Relaxed structures: P42/mnm RuO2(101) on P-3m1 Ta2C(0001)

2 cells of RuO2(101) on 6 of Ta2C(0001), with [10-1] along [1-100]; the film is strained by +4.2% and −1.3% in the plane and −1.4% along its normal. The learned potential PET-MAD placed the film on the substrate, for up to three pairs of terminations. DFT then relaxed up to 6 Å on each side of the interface, with the rest of the substrate held and the rest of the film rigid, and the same atoms of each slab alone.

The interface (18 C, 40 O, 20 Ru and 36 Ta atoms), relaxed in r2SCAN+rVV10:
114
Lattice="0 5.3739 0 -9.3079 0 0 0 0 38.4" pbc="T T F"
Ta -7.755 0.9 6.579
Ta -4.653 0.9 6.579
Ta -1.55 0.9 6.579
Ta -9.307 3.587 6.579
Ta -6.204 3.587 6.579
Ta -3.101 3.587 6.579
C -9.303 0.004 7.846
C -6.201 0.004 7.846
C -3.098 0.004 7.846
C -7.752 2.691 7.846
C -4.649 2.691 7.846
C -1.547 2.691 7.846
Ta -9.303 1.795 9.092
Ta -6.2 1.795 9.092
Ta -3.098 1.795 9.092
Ta -7.752 4.482 9.092
Ta -4.649 4.482 9.092
Ta -1.546 4.482 9.092
Ta -7.757 0.896 11.507
Ta -4.654 0.896 11.507
Ta -1.551 0.896 11.507
Ta -6.205 3.583 11.507
Ta -3.103 3.583 11.507
Ta 0 3.583 11.507
C -6.205 0 12.759
C -3.103 0 12.759
C 0 0 12.759
C -7.757 2.687 12.759
C -4.654 2.687 12.759
C -1.551 2.687 12.759
Ta -6.205 1.791 14.011
Ta -3.103 1.791 14.011
Ta 0 1.791 14.011
Ta -7.757 4.478 14.011
Ta -4.654 4.478 14.011
Ta -1.551 4.478 14.011
Ta -7.781 0.892 16.445
Ta -4.644 0.87 16.4
Ta -6.214 3.557 16.4
Ta -3.077 3.579 16.445
Ta -1.533 0.9 16.508
Ta -0.017 3.587 16.508
C -4.634 2.658 17.605
C -6.224 5.345 17.605
C -9.299 0.038 17.732
C -7.756 2.669 17.725
C -1.559 2.725 17.732
C -3.102 5.356 17.725
Ta -6.133 1.725 18.86
Ta -3.092 1.813 18.948
Ta -4.725 4.412 18.86
Ta -7.766 4.499 18.948
Ta -9.275 1.835 19.12
Ta -1.583 4.522 19.12
O -7.554 1.012 20.163
O -3.304 3.698 20.163
O -2.519 0.685 20.487
O -8.339 3.372 20.487
Ru -4.367 0.124 21.095
Ru -1.814 2.554 21.106
Ru -6.491 2.811 21.095
Ru -9.043 5.241 21.106
O -0.411 1.525 21.904
O -5.052 1.747 21.875
O -1.139 4.213 21.903
O -5.806 4.435 21.875
O -8.062 0.068 22.99
O -3.416 0.071 22.986
O -7.441 2.758 22.986
O -2.795 2.755 22.991
Ru -8.893 1.715 23.675
Ru -4.259 1.744 23.675
Ru -6.598 4.431 23.676
Ru -1.964 4.402 23.675
O -5.732 0.688 24.409
O -1.079 0.679 24.406
O -5.125 3.375 24.408
O -0.472 3.363 24.407
O -8.071 1.883 25.464
O -3.419 1.879 25.468
O -7.438 4.566 25.469
O -2.786 4.57 25.464
Ru -6.592 0.848 26.186
Ru -1.938 0.848 26.186
Ru -8.919 3.534 26.185
Ru -4.265 3.534 26.185
O -5.759 2.489 26.912
O -1.105 2.489 26.912
O -5.096 5.178 26.911
O -0.442 5.178 26.911
O -7.439 1.028 27.959
O -2.785 1.028 27.959
O -8.072 3.715 27.958
O -3.418 3.715 27.958
Ru -6.617 2.666 28.699
Ru -1.963 2.666 28.699
Ru -8.893 5.353 28.699
Ru -4.239 5.353 28.699
O -5.117 1.62 29.398
O -0.463 1.62 29.398
O -5.737 4.305 29.397
O -1.083 4.305 29.397
O -8.014 0.124 30.478
O -3.361 0.124 30.478
O -7.494 2.809 30.482
O -2.84 2.809 30.482
Ru -9.036 1.799 31.158
Ru -4.382 1.799 31.158
Ru -6.472 4.485 31.156
Ru -1.818 4.485 31.156
O -5.636 0.613 31.849
O -0.982 0.613 31.849
O -5.219 3.303 31.852
O -0.565 3.303 31.852

The strained slab of P42/mnm RuO2(101) alone (40 O and 20 Ru atoms), relaxed in r2SCAN+rVV10:
60
Lattice="0 5.3739 0 -9.3079 0 0 0 0 25.6" pbc="T T F"
O -7.554 1.081 7.139
O -2.9 1.081 7.138
O -7.952 3.768 7.139
O -3.298 3.768 7.139
Ru -6.711 2.579 7.839
Ru -2.057 2.579 7.839
Ru -8.795 5.266 7.839
Ru -4.141 5.266 7.838
O -5.167 1.577 8.519
O -0.512 1.578 8.519
O -5.684 4.264 8.519
O -1.03 4.263 8.52
O -8.046 0.139 9.587
O -3.393 0.139 9.587
O -7.459 2.826 9.587
O -2.805 2.826 9.587
Ru -8.933 1.766 10.289
Ru -4.279 1.766 10.289
Ru -6.572 4.453 10.289
Ru -1.918 4.453 10.289
O -5.733 0.723 11.031
O -1.079 0.722 11.031
O -5.118 3.41 11.03
O -0.464 3.41 11.03
O -8.063 1.939 12.073
O -3.409 1.939 12.073
O -7.443 4.627 12.072
O -2.789 4.627 12.073
Ru -6.589 0.903 12.802
Ru -1.935 0.903 12.802
Ru -8.916 3.59 12.801
Ru -4.262 3.59 12.801
O -5.756 2.544 13.528
O -1.102 2.544 13.528
O -5.093 5.234 13.527
O -0.439 5.234 13.527
O -7.436 1.083 14.575
O -2.782 1.083 14.575
O -8.069 3.77 14.574
O -3.415 3.77 14.574
Ru -8.89 0.035 15.315
Ru -4.236 0.035 15.315
Ru -6.614 2.722 15.315
Ru -1.96 2.722 15.315
O -5.114 1.676 16.014
O -0.46 1.676 16.014
O -5.734 4.361 16.013
O -1.08 4.361 16.013
O -8.011 0.179 17.094
O -3.357 0.179 17.094
O -7.491 2.864 17.098
O -2.837 2.864 17.098
Ru -9.033 1.855 17.774
Ru -4.379 1.855 17.774
Ru -6.469 4.54 17.772
Ru -1.815 4.54 17.772
O -5.633 0.668 18.465
O -0.979 0.668 18.465
O -5.216 3.358 18.468
O -0.562 3.358 18.468
